Relaxed structures: P63/mmc Co(0001) on P-3m1 CaO2H2(0001)

9 cells of Co(0001) on 4 of CaO2H2(0001), with [1-210] along [11-20]; the film is strained by −3.4% and −3.4% in the plane and +3.8% along its normal. The learned potential PET-MAD placed the film on the substrate, for up to three pairs of terminations. DFT then relaxed up to 6 Å on each side of the interface, with the rest of the substrate held and the rest of the film rigid, and the same atoms of each slab alone.

The interface (Ca16Co54H32O32), relaxed in r2SCAN+rVV10:
134
Lattice="7.1452 0 0 -3.5726 6.1879 0 0 0 44.8" pbc="T T F"
H 1.794 1.021 6.937
H 5.367 1.021 6.937
H 0.008 4.114 6.937
H 3.581 4.114 6.937
O 1.79 1.023 7.895
O 5.363 1.023 7.895
O 0.004 4.117 7.895
O 3.577 4.117 7.895
Ca -1.781 3.085 9.028
Ca 1.792 3.085 9.028
Ca -3.567 6.179 9.028
Ca 0.005 6.179 9.028
O 0.005 2.055 10.179
O 3.578 2.055 10.179
O -1.781 5.149 10.179
O 1.792 5.149 10.179
H 0 2.052 11.14
H 3.573 2.052 11.14
H -1.786 5.146 11.14
H 1.786 5.146 11.14
H 1.784 1.031 11.719
H 5.357 1.031 11.719
H -0.002 4.125 11.719
H 3.571 4.125 11.719
O 1.786 1.031 12.681
O 5.359 1.031 12.681
O 0 4.125 12.681
O 3.573 4.125 12.681
Ca 0 0 13.83
Ca 3.573 0 13.83
Ca -1.786 3.094 13.83
Ca 1.786 3.094 13.83
O 0 2.063 14.979
O 3.573 2.063 14.979
O -1.786 5.157 14.979
O 1.786 5.157 14.979
H 0 2.063 15.946
H 3.573 2.063 15.946
H -1.786 5.157 15.946
H 1.786 5.157 15.946
H 1.786 1.031 16.443
H 5.359 1.031 16.443
H 0 4.125 16.443
H 3.573 4.125 16.443
O 1.786 1.031 17.41
O 5.359 1.031 17.41
O 0 4.125 17.41
O 3.573 4.125 17.41
Ca 0 0 18.559
Ca 3.573 0 18.559
Ca -1.786 3.094 18.559
Ca 1.786 3.094 18.559
O 0 2.063 19.708
O 3.573 2.063 19.708
O -1.786 5.157 19.708
O 1.786 5.157 19.708
H -0.007 2.065 20.672
H 3.571 2.063 20.672
H -1.786 5.15 20.672
H 1.789 5.159 20.672
H 5.352 0.965 21.208
H 0.066 4.17 21.209
H 3.506 4.166 21.208
H 1.782 1.036 21.267
O 1.785 1.041 22.231
O 5.356 1.006 22.17
O 0.027 4.151 22.172
O 3.541 4.15 22.17
Ca -1.788 3.103 23.214
Ca 3.573 0.007 23.366
Ca 7.14 0.007 23.362
Ca 1.784 3.106 23.366
O -0.037 2.091 24.437
O 3.607 2.092 24.437
O -1.789 5.125 24.437
O 1.786 5.167 24.485
H -0.237 2.187 25.377
H 3.785 2.198 25.38
H -1.81 4.906 25.378
H 1.776 5.163 25.452
Co 0.59 1.726 27.561
Co 2.967 1.725 27.563
Co 5.351 1.727 27.561
Co -0.603 3.79 27.559
Co 1.778 3.788 27.564
Co 4.16 3.789 27.561
Co -1.794 5.855 27.561
Co 0.586 5.853 27.564
Co 2.971 5.853 27.562
Co 1.779 1.039 29.528
Co 4.16 1.039 29.529
Co 6.543 1.039 29.527
Co 0.588 3.101 29.527
Co 2.97 3.101 29.529
Co 5.352 3.102 29.527
Co -0.603 5.164 29.527
Co 1.779 5.164 29.529
Co 4.161 5.165 29.527
Co 0.59 1.726 31.621
Co 2.971 1.726 31.621
Co 5.353 1.726 31.621
Co -0.601 3.788 31.62
Co 1.781 3.788 31.621
Co 4.162 3.788 31.62
Co -1.792 5.851 31.621
Co 0.59 5.851 31.621
Co 2.972 5.851 31.621
Co 1.781 1.038 33.626
Co 4.163 1.038 33.626
Co 6.545 1.038 33.626
Co 0.59 3.1 33.626
Co 2.972 3.1 33.626
Co 5.354 3.1 33.626
Co -0.6 5.163 33.626
Co 1.781 5.163 33.626
Co 4.163 5.163 33.626
Co 0.59 1.725 35.703
Co 2.972 1.725 35.703
Co 5.354 1.725 35.703
Co -0.6 3.788 35.703
Co 1.781 3.788 35.703
Co 4.163 3.788 35.703
Co -1.791 5.851 35.703
Co 0.59 5.851 35.703
Co 2.972 5.851 35.703
Co 1.781 1.038 37.78
Co 4.163 1.038 37.78
Co 6.545 1.038 37.78
Co 0.59 3.1 37.78
Co 2.972 3.1 37.78
Co 5.354 3.1 37.78
Co -0.6 5.163 37.78
Co 1.781 5.163 37.78
Co 4.163 5.163 37.78

The strained slab of P63/mmc Co(0001) alone (Co54), relaxed in r2SCAN+rVV10:
54
Lattice="7.1452 0 0 -3.5726 6.1879 0 0 0 24" pbc="T T F"
Co 0.583 1.73 6.961
Co 2.964 1.73 6.961
Co 5.346 1.73 6.961
Co -0.608 3.793 6.961
Co 1.774 3.793 6.961
Co 4.155 3.793 6.961
Co -1.799 5.855 6.961
Co 0.583 5.855 6.961
Co 2.964 5.855 6.961
Co 1.775 1.042 8.931
Co 4.157 1.042 8.931
Co 6.538 1.042 8.931
Co 0.584 3.104 8.931
Co 2.966 3.104 8.931
Co 5.347 3.104 8.931
Co -0.607 5.167 8.931
Co 1.775 5.167 8.931
Co 4.157 5.167 8.931
Co 0.588 1.727 11.028
Co 2.97 1.727 11.028
Co 5.351 1.727 11.028
Co -0.603 3.79 11.028
Co 1.779 3.79 11.028
Co 4.16 3.79 11.028
Co -1.794 5.852 11.028
Co 0.588 5.852 11.028
Co 2.97 5.852 11.028
Co 1.78 1.039 13.038
Co 4.161 1.039 13.038
Co 6.543 1.039 13.038
Co 0.589 3.102 13.038
Co 2.97 3.102 13.038
Co 5.352 3.102 13.038
Co -0.602 5.164 13.038
Co 1.78 5.164 13.038
Co 4.161 5.164 13.038
Co 0.589 1.726 15.115
Co 2.971 1.726 15.115
Co 5.352 1.726 15.115
Co -0.602 3.789 15.115
Co 1.78 3.789 15.115
Co 4.161 3.789 15.115
Co -1.793 5.852 15.115
Co 0.589 5.852 15.115
Co 2.97 5.852 15.115
Co 1.78 1.039 17.192
Co 4.161 1.039 17.192
Co 6.543 1.039 17.192
Co 0.589 3.102 17.192
Co 2.97 3.102 17.192
Co 5.352 3.102 17.192
Co -0.602 5.164 17.192
Co 1.78 5.164 17.192
Co 4.161 5.164 17.192
